Relaxed structures from a DFT study of P on C's site at the triple Shockley stacking fault (5,3) on (0001) in SiC (P63mc); 4H polytype

They can include metastable forms, forms that only their symmetry keeps from distorting, and reference structures, such as a clean host or a free molecule. Many lattices were held, and may come from another functional. Learned potentials proposed many of the starting structures, and made any amorphous part.

A periodic cell with the fault and a point defect at one site (143 C, 1 P and 144 Si atoms, charge +1), relaxed in r2SCAN:
288
Lattice="9.2277 -5.3276 0 0 10.6552 0 -1.538 -0.8879 30.1988" pbc="T T T"
Si 4.613 -2.664 0
Si 7.689 -2.664 0
Si -0.001 0 0.001
Si 3.076 0 0.001
Si 6.151 0 0
Si 1.538 2.664 0.001
Si 4.613 2.664 0
Si 7.689 2.663 0
Si 0 5.327 0
Si 3.075 5.327 0
Si 6.151 5.327 0
Si 1.537 7.991 0
C 4.613 -2.664 1.893
C 7.689 -2.664 1.894
C -0.001 0 1.895
C 3.076 0 1.894
C 6.151 0 1.892
C 1.538 2.664 1.894
C 4.614 2.664 1.893
C 7.689 2.663 1.894
C -0.001 5.327 1.894
C 3.075 5.327 1.892
C 6.151 5.328 1.894
C 1.537 7.991 1.894
Si 6.15 -3.551 2.512
Si 1.538 -0.889 2.511
Si 4.614 -0.888 2.511
Si 7.688 -0.888 2.511
Si -0.001 1.776 2.511
Si 3.076 1.776 2.512
Si 6.151 1.774 2.511
Si 1.538 4.44 2.511
Si 4.612 4.44 2.511
Si 7.688 4.439 2.511
Si -0.001 7.102 2.512
Si 3.075 7.102 2.511
C 6.149 -3.552 4.402
C 1.538 -0.89 4.401
C 4.614 -0.888 4.4
C 7.686 -0.887 4.4
C -0.002 1.777 4.401
C 3.076 1.776 4.401
C 6.149 1.773 4.4
C 1.538 4.44 4.4
C 4.61 4.439 4.4
C 7.686 4.438 4.401
C -0.002 7.101 4.402
C 3.075 7.1 4.399
Si 7.686 -4.44 5.02
Si 3.08 -1.78 5.018
Si 6.151 -1.776 5.027
Si 1.538 0.888 5.02
Si 4.612 0.886 5.027
Si 7.687 0.887 5.027
Si 6.144 3.548 5.018
Si -0.002 3.558 5.018
Si 3.073 3.551 5.027
Si 1.537 6.215 5.027
Si 4.612 6.214 5.027
Si -0.002 8.876 5.02
C 7.686 -4.44 6.918
C 3.086 -1.785 6.911
C 6.152 -1.777 6.926
C 1.537 0.887 6.918
C 4.611 0.884 6.926
C 7.686 0.889 6.926
C 6.137 3.543 6.911
C -0.002 3.565 6.911
C 3.071 3.551 6.926
C 1.537 6.216 6.926
C 4.613 6.212 6.926
C -0.002 8.876 6.918
Si 6.148 -3.552 7.543
Si 1.555 -0.9 7.507
Si 4.615 -0.891 7.543
Si 7.687 -0.886 7.543
Si -0.002 1.797 7.507
Si 3.075 1.775 7.543
Si 6.147 1.773 7.543
Si 1.536 4.442 7.543
Si 4.608 4.437 7.543
Si 7.669 4.427 7.507
Si -0.002 7.101 7.542
Si 3.077 7.1 7.543
C 6.148 -3.552 9.44
C 1.563 -0.905 9.397
C 4.614 -0.891 9.439
C 7.688 -0.887 9.439
C -0.002 1.806 9.397
C 3.076 1.776 9.44
C 6.148 1.774 9.439
C 1.536 4.44 9.439
C 4.611 4.437 9.439
C 7.662 4.423 9.398
C -0.002 7.1 9.44
C 3.076 7.101 9.439
Si -0.001 -0.001 9.808
Si 4.609 -2.663 10.068
Si 7.678 -2.659 10.059
Si 3.085 0.004 10.059
Si 6.15 -0.001 10.064
Si 1.546 2.669 10.059
Si 4.615 2.664 10.068
Si 7.688 2.651 10.059
Si -0.002 5.323 10.068
Si 3.074 5.326 10.064
Si 6.14 5.332 10.059
Si 1.537 7.979 10.059
C 4.607 -2.662 11.962
C 7.663 -2.623 11.961
P -0.001 -0.001 11.955
C 3.124 0 11.961
C 6.151 -0.001 11.957
C 7.665 2.62 11.962
C 1.562 2.705 11.961
C 4.619 2.667 11.962
C -0.001 5.32 11.962
C 3.075 5.327 11.957
C 6.102 5.328 11.962
C 1.56 7.948 11.961
Si 3.079 -1.779 12.602
Si 6.126 -1.751 12.597
Si 4.648 0.896 12.597
Si 7.679 0.853 12.597
Si 6.148 3.549 12.603
Si -0.001 3.555 12.602
Si 3.1 3.577 12.597
Si 1.547 6.181 12.597
Si 4.578 6.223 12.597
Si 7.484 -4.322 12.681
Si 1.743 1.006 12.68
Si -0.001 8.642 12.68
C 7.665 -4.425 14.526
C 3.075 -1.776 14.484
C 6.145 -1.773 14.485
C 1.564 0.903 14.526
C 4.62 0.892 14.485
C 7.691 0.88 14.486
C 0 3.55 14.484
C 3.083 3.555 14.485
C 6.153 3.552 14.484
C 1.537 6.208 14.485
C 4.608 6.22 14.486
C 0 8.85 14.526
Si 6.128 -3.538 15.15
Si 1.547 -0.893 15.127
Si 4.612 -0.883 15.121
Si 7.687 -0.892 15.121
Si 0.001 1.786 15.127
Si 3.101 1.79 15.15
Si 6.157 1.775 15.121
Si 1.541 4.435 15.121
Si 4.616 4.444 15.121
Si 7.681 4.435 15.127
Si 0 7.075 15.15
Si 3.071 7.102 15.121
C 6.144 -3.546 17.017
C 1.539 -0.888 17.003
C 4.613 -0.886 17.001
C 7.69 -0.89 17.001
C 0.001 1.776 17.003
C 3.087 1.782 17.017
C 6.156 1.777 17.001
C 1.54 4.437 17.001
C 4.617 4.442 17.001
C 7.691 4.44 17.003
C 0.001 7.093 17.017
C 3.074 7.104 17.001
Si 4.608 -2.66 17.646
Si 7.689 -2.663 17.642
Si 0.001 0 17.639
Si 3.079 0.002 17.642
Si 6.153 0 17.639
Si 1.541 2.665 17.642
Si 4.622 2.668 17.646
Si 7.692 2.662 17.642
Si 0.001 5.32 17.646
Si 3.077 5.328 17.639
Si 6.152 5.329 17.642
Si 1.539 7.99 17.642
C 4.612 -2.662 19.528
C 7.691 -2.664 19.526
C 0.001 0 19.524
C 3.077 0.001 19.526
C 6.153 0 19.524
C 1.54 2.664 19.526
C 4.618 2.666 19.528
C 7.692 2.664 19.526
C 0.001 5.325 19.528
C 3.077 5.328 19.524
C 6.153 5.328 19.526
C 1.539 7.992 19.526
Si 6.152 -3.551 20.154
Si 1.539 -0.888 20.154
Si 4.615 -0.887 20.155
Si 7.69 -0.889 20.155
Si 0.001 1.776 20.154
Si 3.078 1.777 20.154
Si 6.154 1.776 20.155
Si 1.54 4.439 20.155
Si 4.616 4.441 20.156
Si 7.691 4.44 20.154
Si 0.001 7.102 20.154
Si 3.076 7.104 20.155
C 6.152 -3.552 22.035
C 1.538 -0.888 22.034
C 4.614 -0.887 22.035
C 7.69 -0.888 22.035
C 0 1.776 22.034
C 3.077 1.776 22.034
C 6.153 1.776 22.035
C 1.539 4.439 22.035
C 4.614 4.44 22.035
C 7.69 4.44 22.034
C 0 7.103 22.035
C 3.076 7.103 22.035
Si 7.69 -4.44 22.662
Si 3.076 -1.776 22.662
Si 6.152 -1.776 22.663
Si 1.538 0.888 22.662
Si 4.614 0.888 22.663
Si 7.69 0.888 22.663
Si 0 3.551 22.662
Si 3.076 3.552 22.663
Si 6.152 3.552 22.663
Si 1.538 6.215 22.663
Si 4.614 6.216 22.663
Si 0 8.879 22.662
C 7.69 -4.44 24.544
C 3.076 -1.776 24.544
C 6.152 -1.776 24.544
C 1.538 0.888 24.544
C 4.614 0.888 24.545
C 7.69 0.888 24.545
C 0 3.552 24.544
C 3.076 3.552 24.545
C 6.152 3.552 24.544
C 1.538 6.215 24.545
C 4.614 6.215 24.545
C 0 8.879 24.544
Si 4.614 -2.664 25.175
Si 7.69 -2.664 25.175
Si 0 0 25.175
Si 3.076 0 25.175
Si 6.152 0 25.175
Si 1.538 2.664 25.175
Si 4.614 2.664 25.175
Si 7.69 2.664 25.175
Si 0 5.328 25.175
Si 3.076 5.328 25.175
Si 6.152 5.327 25.175
Si 1.538 7.991 25.175
C 4.614 -2.664 27.065
C 7.69 -2.664 27.065
C 0 0 27.065
C 3.076 0 27.064
C 6.152 0 27.065
C 1.538 2.664 27.064
C 4.614 2.664 27.065
C 7.69 2.664 27.065
C 0 5.328 27.065
C 3.076 5.328 27.065
C 6.152 5.327 27.065
C 1.538 7.992 27.065
Si 7.69 -4.44 27.687
Si 3.076 -1.776 27.686
Si 6.152 -1.776 27.687
Si 1.538 0.888 27.686
Si 4.614 0.888 27.687
Si 7.69 0.888 27.687
Si 0 3.552 27.686
Si 3.076 3.552 27.687
Si 6.151 3.551 27.687
Si 1.538 6.216 27.687
Si 4.614 6.215 27.687
Si 0 8.879 27.687
C 7.689 -4.44 29.573
C 3.075 -1.776 29.572
C 6.151 -1.776 29.572
C 1.537 0.888 29.572
C 4.613 0.888 29.572
C 7.689 0.888 29.572
C 0 3.551 29.572
C 3.075 3.552 29.572
C 6.151 3.552 29.573
C 1.537 6.215 29.572
C 4.613 6.215 29.572
C 0 8.879 29.573

A periodic cell with the fault and a point defect at one site (143 C, 1 P and 144 Si atoms, charge +1), relaxed in r2SCAN:
288
Lattice="9.2277 -5.3276 0 0 10.6552 0 -1.538 -0.8879 30.1988" pbc="T T T"
Si 7.656 -2.657 0.014
Si -0.002 -0.001 0.025
Si 6.156 -0.001 0.024
Si 9.206 0.028 0.014
Si 7.726 2.671 0.014
Si 3.077 5.331 0.025
Si 6.176 5.356 0.014
Si 1.527 7.959 0.014
Si 4.627 7.959 0.014
Si 3.077 -0.232 0.094
Si 1.338 2.781 0.094
Si 4.817 2.781 0.094
C 4.617 -2.669 1.908
C 7.686 -2.661 1.907
C 0.006 0.003 1.914
C 3.078 -0.029 1.944
C 6.15 0.003 1.914
C 1.514 2.68 1.944
C 4.642 2.68 1.944
C 7.698 2.667 1.908
C -0.002 5.333 1.908
C 3.078 5.325 1.914
C 6.158 5.333 1.908
C 1.539 7.987 1.907
Si 6.154 -3.55 2.546
Si 7.691 -0.886 2.543
Si 3.078 1.777 2.532
Si 7.693 4.442 2.543
Si 0.002 7.105 2.546
Si 3.078 7.103 2.543
Si 1.528 -0.901 2.562
Si 4.628 -0.901 2.561
Si -0.016 1.774 2.561
Si 6.172 1.774 2.561
Si 1.534 4.458 2.561
Si 4.622 4.458 2.561
C 6.154 -3.55 4.425
C 1.536 -0.891 4.432
C 4.62 -0.891 4.432
C 7.692 -0.887 4.423
C -0.003 1.775 4.432
C 3.078 1.777 4.412
C 6.159 1.776 4.432
C 1.539 4.446 4.432
C 4.617 4.446 4.432
C 7.691 4.441 4.423
C 0.002 7.105 4.425
C 3.078 7.105 4.423
Si 7.688 -4.441 5.066
Si 3.078 -1.777 5.064
Si 6.157 -1.776 5.066
Si 1.539 0.888 5.06
Si 4.617 0.888 5.06
Si 7.695 0.887 5.066
Si 0 3.554 5.064
Si 3.078 3.554 5.06
Si 6.155 3.554 5.064
Si 1.54 6.221 5.066
Si 4.616 6.221 5.066
Si -0.002 8.879 5.066
C 7.689 -4.44 6.95
C 3.077 -1.776 6.948
C 6.154 -1.776 6.949
C 1.539 0.889 6.945
C 4.614 0.889 6.945
C 7.692 0.887 6.949
C 0.001 3.552 6.948
C 3.077 3.552 6.945
C 6.153 3.552 6.948
C 1.539 6.218 6.949
C 4.614 6.218 6.949
C -0.001 8.879 6.95
Si 6.153 -3.551 7.578
Si 1.539 -0.887 7.576
Si 4.615 -0.887 7.576
Si 7.691 -0.888 7.578
Si 0.001 1.776 7.576
Si 3.077 1.776 7.575
Si 6.153 1.776 7.576
Si 1.539 4.44 7.576
Si 4.615 4.441 7.576
Si 7.69 4.44 7.579
Si 0.001 7.104 7.578
Si 3.077 7.105 7.578
C 6.152 -3.552 9.457
C 1.538 -0.888 9.456
C 4.614 -0.888 9.456
C 7.69 -0.888 9.457
C 0 1.776 9.456
C 3.076 1.776 9.455
C 6.152 1.776 9.456
C 1.538 4.44 9.456
C 4.614 4.44 9.456
C 7.69 4.44 9.458
C 0 7.104 9.457
C 3.076 7.104 9.457
Si 4.614 -2.664 10.085
Si 7.69 -2.664 10.085
Si 0 0 10.085
Si 3.076 0 10.084
Si 6.152 0 10.085
Si 1.539 2.664 10.084
Si 4.614 2.664 10.084
Si 7.69 2.664 10.085
Si 0 5.328 10.085
Si 3.076 5.328 10.085
Si 6.152 5.328 10.085
Si 1.538 7.992 10.085
C 4.614 -2.664 11.967
C 7.69 -2.664 11.967
C 0 0 11.967
C 3.076 0 11.967
C 6.152 0 11.967
C 1.538 2.664 11.967
C 4.614 2.664 11.966
C 7.69 2.664 11.967
C 0 5.328 11.967
C 3.076 5.328 11.967
C 6.152 5.328 11.967
C 1.538 7.992 11.967
Si 7.69 -4.439 12.593
Si 3.076 -1.776 12.593
Si 6.152 -1.776 12.593
Si 1.538 0.888 12.593
Si 4.614 0.888 12.593
Si 7.69 0.888 12.593
Si 0 3.552 12.593
Si 3.076 3.552 12.593
Si 6.152 3.552 12.593
Si 1.538 6.216 12.593
Si 4.614 6.215 12.593
Si 0 8.88 12.593
C 7.69 -4.44 14.478
C 3.076 -1.776 14.478
C 6.152 -1.776 14.478
C 1.538 0.888 14.478
C 4.614 0.888 14.477
C 7.69 0.888 14.478
C 0 3.552 14.478
C 3.076 3.552 14.477
C 6.152 3.552 14.477
C 1.538 6.215 14.478
C 4.614 6.215 14.478
C 0 8.88 14.478
Si 6.152 -3.552 15.101
Si 1.538 -0.888 15.101
Si 4.614 -0.888 15.101
Si 7.69 -0.888 15.101
Si 0 1.776 15.101
Si 3.076 1.776 15.101
Si 6.152 1.776 15.101
Si 1.538 4.439 15.101
Si 4.614 4.439 15.101
Si 7.69 4.44 15.101
Si 0 7.104 15.101
Si 3.076 7.103 15.101
C 6.152 -3.552 16.987
C 1.538 -0.888 16.987
C 4.614 -0.888 16.987
C 7.689 -0.888 16.987
C 0 1.776 16.987
C 3.076 1.776 16.987
C 6.152 1.776 16.987
C 1.538 4.44 16.987
C 4.614 4.44 16.987
C 7.69 4.44 16.987
C 0 7.103 16.987
C 3.076 7.103 16.987
Si 4.613 -2.664 17.613
Si 7.689 -2.664 17.613
Si 0 0 17.613
Si 3.076 0 17.613
Si 6.151 0 17.613
Si 1.538 2.664 17.613
Si 4.614 2.664 17.613
Si 7.69 2.664 17.613
Si 0 5.327 17.613
Si 3.076 5.327 17.613
Si 6.152 5.328 17.613
Si 1.538 7.991 17.614
C 4.612 -2.664 19.506
C 7.688 -2.664 19.507
C -0.001 0 19.507
C 3.075 -0.001 19.507
C 6.15 0 19.506
C 1.537 2.663 19.507
C 4.613 2.664 19.507
C 7.69 2.663 19.506
C -0.001 5.326 19.506
C 3.075 5.326 19.506
C 6.152 5.328 19.506
C 1.537 7.99 19.507
Si 6.149 -3.552 20.124
Si 1.537 -0.889 20.124
Si 4.613 -0.889 20.124
Si 7.687 -0.888 20.124
Si -0.001 1.775 20.124
Si 3.075 1.775 20.124
Si 6.152 1.776 20.124
Si 1.537 4.439 20.124
Si 4.614 4.44 20.124
Si 7.689 4.439 20.124
Si -0.001 7.101 20.124
Si 3.075 7.101 20.124
C 6.148 -3.551 22.014
C 1.536 -0.89 22.016
C 4.612 -0.888 22.015
C 7.685 -0.888 22.013
C -0.002 1.775 22.016
C 3.075 1.776 22.015
C 6.153 1.777 22.014
C 1.536 4.438 22.015
C 4.615 4.44 22.013
C 7.689 4.439 22.015
C -0.001 7.099 22.014
C 3.074 7.1 22.013
Si 7.684 -4.438 22.629
Si 3.075 -1.782 22.629
Si 6.149 -1.776 22.635
Si 1.537 0.887 22.631
Si 4.617 0.889 22.629
Si 7.688 0.887 22.636
Si -0.005 3.554 22.629
Si 3.079 3.554 22.629
Si 6.151 3.552 22.636
Si 1.537 6.213 22.636
Si 4.612 6.215 22.636
Si -0.002 8.874 22.629
C 7.68 -4.437 24.519
C 3.077 -1.786 24.518
C 6.15 -1.776 24.53
C 1.537 0.887 24.533
C 4.622 0.891 24.518
C 7.689 0.887 24.53
C -0.008 3.558 24.519
C 3.083 3.558 24.518
C 6.152 3.552 24.53
C 1.537 6.214 24.53
C 4.613 6.215 24.53
C -0.002 8.869 24.519
Si -0.023 -0.014 25.118
Si 3.098 -0.014 25.118
Si 1.537 2.69 25.118
Si 4.616 -2.666 25.155
Si 7.687 -2.663 25.152
Si 6.155 -0.001 25.155
Si 4.615 2.665 25.151
Si 7.687 2.661 25.155
Si -0.001 5.331 25.155
Si 3.076 5.331 25.155
Si 6.148 5.326 25.155
Si 1.537 7.989 25.152
C -0.029 -0.017 27.012
C 3.106 -0.017 27.012
C 1.538 2.698 27.012
C 4.615 -2.665 27.056
C 7.688 -2.663 27.055
C 6.154 0 27.055
C 4.616 2.665 27.055
C 7.689 2.662 27.056
C 0 5.33 27.056
C 3.077 5.33 27.055
C 6.15 5.327 27.056
C 1.538 7.989 27.055
Si 1.538 0.888 27.397
Si 7.679 -4.434 27.673
Si 3.077 -1.787 27.673
Si 6.149 -1.774 27.682
Si 4.625 0.893 27.673
Si 7.69 0.888 27.677
Si -0.01 3.558 27.673
Si 3.086 3.559 27.673
Si 6.156 3.554 27.682
Si 1.538 6.212 27.682
Si 4.614 6.216 27.677
Si -0.001 8.868 27.673
P 1.539 0.889 29.546
C 7.642 -4.439 29.573
C 3.101 -1.817 29.573
C 6.147 -1.772 29.576
C 4.664 0.889 29.573
C 7.691 0.889 29.567
C -0.024 3.594 29.573
C 3.102 3.595 29.573
C 6.159 3.556 29.576
C 1.539 6.209 29.576
C 4.615 6.217 29.567
C -0.023 8.838 29.574

A periodic cell with the fault and a point defect at one site (143 C, 1 P and 144 Si atoms, charge +1), relaxed in r2SCAN:
288
Lattice="9.2277 -5.3276 0 0 10.6552 0 -1.538 -0.8879 30.1988" pbc="T T T"
Si 4.618 -2.664 0.001
Si 4.613 2.663 0.001
Si 0.002 5.332 0.001
C 4.623 -2.667 1.901
C 7.671 -2.618 1.899
P 0.002 0.001 1.898
C 3.126 -0.004 1.899
C 6.154 0.001 1.895
C 7.663 2.625 1.899
C 1.56 2.709 1.899
C 4.608 2.661 1.9
C 0.002 5.337 1.901
C 3.078 5.329 1.895
C 6.105 5.324 1.899
C 1.568 7.953 1.899
Si 6.153 -3.55 2.536
Si 4.651 -0.897 2.533
Si 7.683 -0.851 2.534
Si 3.079 1.777 2.536
Si 6.127 1.752 2.533
Si 4.58 4.431 2.533
Si 1.549 4.476 2.533
Si 0.002 7.104 2.536
Si 3.104 7.079 2.533
Si 1.746 -1.006 2.619
Si 0.002 2.016 2.62
Si 7.485 4.321 2.619
C 6.154 -3.552 4.418
C 4.621 -0.892 4.42
C 7.692 -0.88 4.421
C 3.076 1.776 4.418
C 6.146 1.774 4.42
C 1.538 4.448 4.42
C 4.609 4.436 4.42
C 0.001 7.106 4.418
C 3.084 7.101 4.42
C 1.565 -0.902 4.462
C 0.001 1.806 4.462
C 7.665 4.425 4.462
Si 7.682 -4.434 5.067
Si 3.102 -1.79 5.091
Si 6.158 -1.774 5.062
Si 1.548 0.894 5.067
Si 4.613 0.883 5.062
Si 7.687 0.893 5.062
Si 6.127 3.538 5.091
Si 0.001 3.582 5.091
Si 3.071 3.554 5.062
Si 1.543 6.22 5.062
Si 4.617 6.211 5.062
Si 0.001 8.87 5.067
C 7.69 -4.44 6.948
C 6.155 -1.776 6.948
C 1.537 0.888 6.949
C 4.612 0.885 6.948
C 7.688 0.891 6.948
C 3.072 3.552 6.948
C 1.539 6.219 6.948
C 4.616 6.213 6.948
C 0 8.88 6.949
C 3.085 -1.781 6.963
C 6.143 3.547 6.964
C 0 3.562 6.964
Si 6.152 -3.552 7.58
Si 1.54 -0.889 7.581
Si 4.619 -0.889 7.585
Si 7.688 -0.883 7.586
Si 0 1.778 7.581
Si 3.075 1.776 7.58
Si 6.148 1.772 7.585
Si 1.54 4.444 7.585
Si 4.609 4.439 7.585
Si 7.688 4.439 7.581
Si 0 7.104 7.581
Si 3.079 7.1 7.585
C 6.151 -3.552 9.459
C 1.538 -0.889 9.459
C 4.615 -0.888 9.462
C 7.688 -0.887 9.462
C -0.001 1.776 9.459
C 3.075 1.776 9.459
C 6.15 1.774 9.462
C 1.538 4.441 9.462
C 4.611 4.44 9.462
C 7.688 4.439 9.459
C -0.001 7.103 9.459
C 3.076 7.101 9.462
Si 4.614 -2.664 10.092
Si 7.689 -2.664 10.09
Si -0.001 0 10.089
Si 3.076 0 10.09
Si 6.151 0 10.095
Si 1.538 2.664 10.09
Si 4.613 2.663 10.092
Si 7.689 2.663 10.09
Si -0.001 5.328 10.092
Si 3.075 5.327 10.095
Si 6.151 5.327 10.09
Si 1.537 7.991 10.09
C 4.614 -2.664 11.972
C 7.689 -2.664 11.971
C 0 0 11.969
C 3.076 0 11.97
C 6.152 0 11.973
C 1.538 2.664 11.97
C 4.613 2.664 11.972
C 7.69 2.664 11.97
C 0 5.328 11.972
C 3.075 5.328 11.973
C 6.151 5.328 11.971
C 1.538 7.991 11.971
Si 7.69 -4.44 12.599
Si 3.075 -1.776 12.599
Si 6.151 -1.776 12.6
Si 1.538 0.888 12.598
Si 4.614 0.888 12.6
Si 7.689 0.888 12.6
Si 0 3.552 12.599
Si 3.076 3.552 12.6
Si 6.152 3.552 12.599
Si 1.538 6.216 12.6
Si 4.614 6.215 12.6
Si 0 8.88 12.598
C 7.69 -4.439 14.481
C 3.076 -1.776 14.482
C 6.152 -1.776 14.482
C 1.538 0.888 14.481
C 4.614 0.888 14.482
C 7.69 0.888 14.482
C 0 3.552 14.482
C 3.076 3.552 14.482
C 6.152 3.552 14.481
C 1.538 6.216 14.482
C 4.614 6.216 14.482
C 0 8.88 14.481
Si 6.152 -3.552 15.107
Si 1.538 -0.888 15.107
Si 4.614 -0.888 15.107
Si 7.69 -0.888 15.108
Si 0 1.776 15.107
Si 3.076 1.776 15.107
Si 6.152 1.776 15.107
Si 1.538 4.44 15.107
Si 4.614 4.44 15.107
Si 7.69 4.44 15.107
Si 0 7.104 15.107
Si 3.076 7.104 15.107
C 6.152 -3.551 16.991
C 1.538 -0.888 16.991
C 4.614 -0.888 16.991
C 7.69 -0.888 16.991
C 0 1.776 16.991
C 3.076 1.776 16.991
C 6.152 1.776 16.991
C 1.538 4.44 16.991
C 4.614 4.44 16.991
C 7.69 4.44 16.991
C 0 7.104 16.991
C 3.076 7.104 16.991
Si 4.614 -2.664 17.62
Si 7.69 -2.664 17.619
Si 0 0 17.62
Si 3.076 0 17.619
Si 6.152 0 17.62
Si 1.538 2.664 17.619
Si 4.614 2.664 17.619
Si 7.69 2.664 17.62
Si 0 5.328 17.62
Si 3.076 5.328 17.62
Si 6.152 5.328 17.62
Si 1.538 7.992 17.619
C 4.614 -2.664 19.511
C 7.69 -2.664 19.511
C 0 0 19.511
C 3.076 0 19.51
C 6.152 0 19.511
C 1.538 2.664 19.511
C 4.614 2.664 19.511
C 7.69 2.664 19.511
C 0 5.327 19.511
C 3.076 5.328 19.511
C 6.152 5.328 19.511
C 1.538 7.992 19.511
Si 6.152 -3.552 20.131
Si 1.538 -0.888 20.13
Si 4.614 -0.888 20.13
Si 7.69 -0.888 20.131
Si 0 1.776 20.131
Si 3.076 1.776 20.13
Si 6.152 1.776 20.131
Si 1.538 4.44 20.13
Si 4.614 4.44 20.131
Si 7.69 4.44 20.131
Si 0 7.103 20.131
Si 3.076 7.104 20.131
C 6.151 -3.552 22.019
C 1.538 -0.888 22.019
C 4.613 -0.888 22.017
C 7.689 -0.888 22.019
C 0 1.776 22.019
C 3.076 1.776 22.018
C 6.151 1.775 22.019
C 1.538 4.44 22.017
C 4.613 4.44 22.019
C 7.689 4.44 22.019
C 0 7.103 22.019
C 3.075 7.103 22.019
Si 7.69 -4.439 22.638
Si 3.077 -1.776 22.638
Si 6.151 -1.775 22.638
Si 1.539 0.888 22.639
Si 4.613 0.887 22.638
Si 7.689 0.887 22.639
Si 0.001 3.552 22.638
Si 3.074 3.552 22.638
Si 6.151 3.551 22.638
Si 1.538 6.214 22.638
Si 4.613 6.216 22.639
Si 0 8.879 22.638
C 7.69 -4.437 24.528
C 3.079 -1.775 24.528
C 6.151 -1.774 24.528
C 1.54 0.889 24.529
C 4.613 0.886 24.528
C 7.69 0.887 24.529
C 0.002 3.554 24.528
C 3.074 3.552 24.528
C 6.15 3.551 24.528
C 1.539 6.213 24.528
C 4.613 6.217 24.529
C 0.002 8.878 24.528
Si 7.69 -2.657 25.146
Si 0.003 0.001 25.147
Si 4.608 2.66 25.146
Si 7.69 2.662 25.147
Si 6.15 5.329 25.147
Si 1.544 7.988 25.146
Si 4.616 -2.664 25.155
Si 3.076 -0.001 25.155
Si 6.152 0.001 25.155
Si 1.537 2.664 25.155
Si 0.001 5.329 25.155
Si 3.077 5.327 25.155
C 7.691 -2.648 27.039
C 0.002 0.001 27.044
C 4.602 2.657 27.039
C 7.691 2.663 27.044
C 6.151 5.329 27.044
C 1.552 7.985 27.039
C 4.619 -2.664 27.056
C 3.075 -0.002 27.056
C 6.152 0.004 27.055
C 1.536 2.664 27.056
C 0.002 5.332 27.055
C 3.079 5.326 27.055
Si 7.691 -4.418 27.632
Si 6.135 3.542 27.632
Si 0.019 8.869 27.632
Si 3.081 -1.778 27.671
Si 6.153 -1.77 27.671
Si 1.538 0.888 27.673
Si 4.611 0.887 27.671
Si 7.691 0.89 27.673
Si 3.073 3.55 27.671
Si 0.001 3.557 27.671
Si 1.543 6.214 27.671
Si 4.616 6.216 27.673
C 7.691 -4.409 29.519
C 6.128 3.538 29.52
C 0.027 8.866 29.52
C 3.081 -1.779 29.566
C 6.155 -1.77 29.566
C 1.536 0.887 29.574
C 4.61 0.888 29.566
C 7.691 0.893 29.574
C 3.074 3.549 29.566
C 0 3.558 29.566
C 1.545 6.216 29.566
C 4.619 6.214 29.574
Si 7.691 4.441 29.94
Si 6.152 -3.541 30.191
Si 1.548 -0.891 30.191
Si 4.616 -0.887 30.195
Si 0.002 1.786 30.191
Si 6.146 1.771 30.191
Si 1.54 4.441 30.195
Si 4.607 4.437 30.191
Si 0.009 7.099 30.191
